Relaxed structures: Zn5C2Te

Biaxial strain was applied to Zn5C2Te in the (0001) plane. Positive strain is tensile. Indices refer to the conventional cell of the ordered crystal (P-62m). The atoms and the rest of the lattice relaxed, so that the only stress is the imposed one.

Zn5C2Te (P-62m), relaxed in PBE+D3 (GPAW):
{"group": "P-62m", "cell": {"a": 6.292, "c": 3.841}, "sites": [["C", "2d", "1/3", "2/3", 0.5], ["Te", "1a", 0, 0, 0], ["Zn", "2c", "1/3", "2/3", 0], ["Zn", "3g", 0, 0.6527, 0.5]]}

Zn5C2Te (P-62m), relaxed in r2SCAN (GPAW):
{"group": "P-62m", "cell": {"a": 6.298, "c": 3.837}, "sites": [["C", "2d", "1/3", "2/3", 0.5], ["Te", "1a", 0, 0, 0], ["Zn", "2c", "1/3", "2/3", 0], ["Zn", "3g", 0, 0.6479, 0.5]]}

Zn5C2Te (P-62m), relaxed in BLYP+D3 (SIESTA):
{"group": "P-62m", "cell": {"a": 6.351, "c": 3.868}, "sites": [["C", "2d", "1/3", "2/3", 0.5], ["Te", "1a", 0, 0, 0], ["Zn", "2c", "1/3", "2/3", 0], ["Zn", "3g", 0, 0.6496, 0.5]]}

Zn5C2Te (P-62m), -1% biaxial strain in the (0001) plane, relaxed in PBE (VASP):
{"group": "P-62m", "cell": {"a": 6.321, "c": 3.882}, "sites": [["C", "2d", "1/3", "2/3", 0.5], ["Te", "1a", 0, 0, 0], ["Zn", "2c", "1/3", "2/3", 0], ["Zn", "3g", 0, 0.6495, 0.5]]}

Zn5C2Te (P-62m), -1% biaxial strain in the (0001) plane, relaxed in PBE+D3 (GPAW):
{"group": "P-62m", "cell": {"a": 6.229, "c": 3.85}, "sites": [["C", "2d", "1/3", "2/3", 0.5], ["Te", "1a", 0, 0, 0], ["Zn", "2c", "1/3", "2/3", 0], ["Zn", "3g", 0, 0.6549, 0.5]]}

Zn5C2Te (P-62m), -1% biaxial strain in the (0001) plane, relaxed in BLYP+D3 (SIESTA):
{"group": "P-62m", "cell": {"a": 6.286, "c": 3.875}, "sites": [["C", "2d", "1/3", "2/3", 0.5], ["Te", "1a", 0, 0, 0], ["Zn", "2c", "1/3", "2/3", 0], ["Zn", "3g", 0, 0.652, 0.5]]}

Zn5C2Te (P-62m), -2% biaxial strain in the (0001) plane, relaxed in PBE (VASP):
{"group": "P-62m", "cell": {"a": 6.257, "c": 3.893}, "sites": [["C", "2d", "1/3", "2/3", 0.5], ["Te", "1a", 0, 0, 0], ["Zn", "2c", "1/3", "2/3", 0], ["Zn", "3g", 0, 0.6518, 0.5]]}

Zn5C2Te (P-62m), -2% biaxial strain in the (0001) plane, relaxed in PBE+D3 (GPAW):
{"group": "P-62m", "cell": {"a": 6.167, "c": 3.86}, "sites": [["C", "2d", "1/3", "2/3", 0.5], ["Te", "1a", 0, 0, 0], ["Zn", "2c", "1/3", "2/3", 0], ["Zn", "3g", 0, 0.6572, 0.5]]}

Zn5C2Te (P-62m), -2% biaxial strain in the (0001) plane, relaxed in BLYP+D3 (SIESTA):
{"group": "P-62m", "cell": {"a": 6.223, "c": 3.882}, "sites": [["C", "2d", "1/3", "2/3", 0.5], ["Te", "1a", 0, 0, 0], ["Zn", "2c", "1/3", "2/3", 0], ["Zn", "3g", 0, 0.6531, 0.5]]}

Zn5C2Te (P-62m), -3% biaxial strain in the (0001) plane, relaxed in PBE (VASP):
{"group": "P-62m", "cell": {"a": 6.193, "c": 3.904}, "sites": [["C", "2d", "1/3", "2/3", 0.5], ["Te", "1a", 0, 0, 0], ["Zn", "2c", "1/3", "2/3", 0], ["Zn", "3g", 0, 0.6544, 0.5]]}

Zn5C2Te (P-62m), -3% biaxial strain in the (0001) plane, relaxed in PBE+D3 (GPAW):
{"group": "P-62m", "cell": {"a": 6.104, "c": 3.871}, "sites": [["C", "2d", "1/3", "2/3", 0.5], ["Te", "1a", 0, 0, 0], ["Zn", "2c", "1/3", "2/3", 0], ["Zn", "3g", 0, 0.6595, 0.5]]}

Zn5C2Te (P-62m), -3% biaxial strain in the (0001) plane, relaxed in r2SCAN (GPAW):
{"group": "P-62m", "cell": {"a": 6.11, "c": 3.868}, "sites": [["C", "2d", "1/3", "2/3", 0.5], ["Te", "1a", 0, 0, 0], ["Zn", "2c", "1/3", "2/3", 0], ["Zn", "3g", 0, 0.6556, 0.5]]}

Zn5C2Te (P-62m), -3% biaxial strain in the (0001) plane, relaxed in BLYP+D3 (SIESTA):
{"group": "P-62m", "cell": {"a": 6.159, "c": 3.89}, "sites": [["C", "2d", "1/3", "2/3", 0.5], ["Te", "1a", 0, 0, 0], ["Zn", "2c", "1/3", "2/3", 0], ["Zn", "3g", 0, 0.6553, 0.5]]}

Zn5C2Te (P-62m), -3% biaxial strain in the (0001) plane, other dimensions held, relaxed in PBE (VASP):
{"group": "P-62m", "cell": {"a": 6.193, "c": 3.872}, "sites": [["C", "2d", "1/3", "2/3", 0.5], ["Te", "1a", 0, 0, 0], ["Zn", "2c", "1/3", "2/3", 0], ["Zn", "3g", 0, 0.6551, 0.5]]}

Zn5C2Te (P-62m), -3% biaxial strain in the (0001) plane, other dimensions held, relaxed in PBE+D3 (GPAW):
{"group": "P-62m", "cell": {"a": 6.104, "c": 3.841}, "sites": [["C", "2d", "1/3", "2/3", 0.5], ["Te", "1a", 0, 0, 0], ["Zn", "2c", "1/3", "2/3", 0], ["Zn", "3g", 0, 0.6599, 0.5]]}

Zn5C2Te (P-62m), -3% biaxial strain in the (0001) plane, other dimensions held, relaxed in BLYP+D3 (SIESTA):
{"group": "P-62m", "cell": {"a": 6.159, "c": 3.867}, "sites": [["C", "2d", "1/3", "2/3", 0.5], ["Te", "1a", 0, 0, 0], ["Zn", "2c", "1/3", "2/3", 0], ["Zn", "3g", 0, 0.6554, 0.5]]}
